Relaxed point defects in TaSc4Ge3 (I4/mcm)

Each is one defect in a periodic cell, named by the atoms that it adds and removes. Nearby atoms may have rearranged, and its site needn't be the most stable one. Unless it was free, the lattice is the bulk crystal's, which may come from another functional.

One Sc vacancy (Ge18Sc23Ta6), relaxed in PBEsol:
47
Lattice="0 10.4675 0 5.2337 -5.2337 8.076 20.935 0 16.1519" pbc="T T T"
Sc 2.316 0.868 2.627
Sc 2.928 6.077 2.701
Ta 5.232 0.016 4.039
Ge 5.244 5.236 4.062
Ge 3.559 1.672 5.38
Sc 6.07 2.9 5.391
Sc 4.48 7.559 5.543
Ta 5.211 0.046 6.717
Ge 5.247 5.202 6.756
Sc 7.927 -1.037 8.076
Ge 6.931 1.603 8.076
Sc 9.648 2.306 8.076
Sc 7.561 4.381 8.076
Ge 8.844 6.86 8.076
Ge 10.434 -0.017 9.416
Ta 10.486 5.227 9.423
Sc 9.647 -2.317 10.779
Sc 12.804 -0.84 10.782
Sc 11.289 2.312 10.802
Ge 8.805 3.589 10.767
Sc 13.386 4.41 10.753
Ge 12.147 6.898 10.772
Ta 15.699 0.016 12.113
Sc 14.88 2.917 13.449
Ge 12.166 3.618 13.371
Sc 16.523 7.545 13.426
Ge 14.039 -1.644 13.461
Sc 12.783 0.868 13.525
Ge 17.381 1.664 13.456
Sc 13.396 6.077 13.451
Ta 15.72 -0.007 14.805
Ge 15.667 5.217 14.812
Ge 17.365 -1.674 16.152
Sc 18.617 0.807 16.152
Sc 16.553 2.918 16.152
Ge 19.295 3.593 16.152
Sc 17.991 6.062 16.152
Sc 20.122 8.105 16.152
Ge 20.948 -0.032 17.472
Ta 20.912 5.28 17.511
Sc 20.181 2.325 18.685
Ge 19.261 -3.562 18.848
Sc 21.771 -2.334 18.837
Ge 22.633 3.618 18.933
Ge 20.945 0.002 20.166
Sc 23.271 -0.84 21.522
Sc 23.854 4.41 21.551

One Ta vacancy (Ge18Sc24Ta5), relaxed in PBEsol:
47
Lattice="0 10.4675 0 5.2337 -5.2337 8.076 20.935 0 16.1519" pbc="T T T"
Sc 2.323 0.842 2.695
Sc 2.949 6.078 2.692
Ge 5.234 5.234 4.04
Ta 5.234 0 4.119
Sc 6.072 2.913 5.403
Sc 4.396 7.555 5.403
Ge 3.593 1.641 5.467
Ge 6.875 8.827 5.467
Ge 5.234 5.234 6.728
Ta 5.234 0 6.873
Ge 8.827 6.874 8.04
Sc 6.078 -2.949 8.076
Sc 8.183 -0.845 8.076
Ge 6.898 1.664 8.051
Sc 9.625 2.323 8.073
Sc 7.556 4.392 8.073
Ge 10.467 0 9.422
Ta 10.467 5.234 9.422
Sc 9.625 -2.323 10.771
Sc 12.752 -0.845 10.768
Sc 11.31 2.323 10.771
Ge 8.827 3.594 10.804
Sc 13.379 4.392 10.771
Ge 12.108 6.874 10.804
Ge 15.701 5.234 12.116
Ge 14.06 -1.641 13.377
Sc 12.789 0.838 13.441
Sc 14.863 2.913 13.441
Sc 16.539 7.555 13.441
Sc 13.38 6.072 13.479
Ta 15.701 0 14.725
Ge 15.701 5.234 14.804
Ge 17.341 -1.64 16.116
Sc 18.612 0.842 16.149
Sc 16.543 2.911 16.149
Ge 19.271 3.57 16.127
Sc 17.986 6.078 16.152
Sc 20.09 8.183 16.152
Ge 20.935 0 17.498
Sc 21.78 -2.284 18.844
Sc 20.09 2.284 18.844
Ge 19.271 -3.57 18.869
Ge 22.599 3.57 18.869
Ta 20.935 5.234 20.047
Ge 22.576 -3.593 21.453
Sc 23.848 4.396 21.517
Sc 23.256 -0.838 21.555

One Ge vacancy (Ge17Sc24Ta6), relaxed in PBEsol:
47
Lattice="0 10.4675 0 5.2337 -5.2337 8.076 20.935 0 16.1519" pbc="T T T"
Sc 2.329 0.836 2.698
Sc 2.92 6.055 2.702
Ge 5.234 5.234 4.084
Ge 3.572 1.662 5.384
Sc 6.063 2.913 5.404
Sc 4.405 7.555 5.404
Ge 6.896 8.805 5.384
Ta 5.234 0 6.733
Ge 5.234 5.234 6.801
Sc 6.069 -2.905 8.07
Sc 8.153 -0.821 8.066
Ge 6.891 1.673 8.09
Sc 9.646 2.314 8.066
Sc 7.563 4.398 8.07
Ge 8.795 6.891 8.09
Ge 10.467 0 9.422
Ta 10.467 5.234 9.422
Sc 9.646 -2.314 10.778
Sc 12.782 -0.821 10.778
Sc 11.289 2.314 10.778
Ge 8.795 3.576 10.754
Sc 13.372 4.398 10.774
Ge 12.14 6.891 10.754
Ta 10.467 5.234 12.111
Sc 14.872 2.913 13.44
Sc 13.38 6.063 13.44
Sc 16.53 7.555 13.44
Ge 14.039 -1.662 13.46
Sc 12.788 0.829 13.48
Ge 17.363 1.662 13.46
Ta 15.701 0 14.809
Ge 15.701 5.234 14.76
Sc 18.606 0.836 16.146
Sc 16.522 2.92 16.142
Sc 18.015 6.055 16.142
Sc 20.099 8.138 16.146
Ge 17.374 -1.658 16.166
Ge 19.277 3.561 16.166
Ta 20.935 5.234 17.498
Ge 19.277 -3.561 18.83
Sc 21.771 -2.329 18.85
Sc 20.099 2.329 18.85
Ge 22.593 3.561 18.83
Ge 20.935 0 20.119
Ta 20.935 5.234 20.187
Sc 23.256 -0.829 21.516
Sc 23.848 4.405 21.556
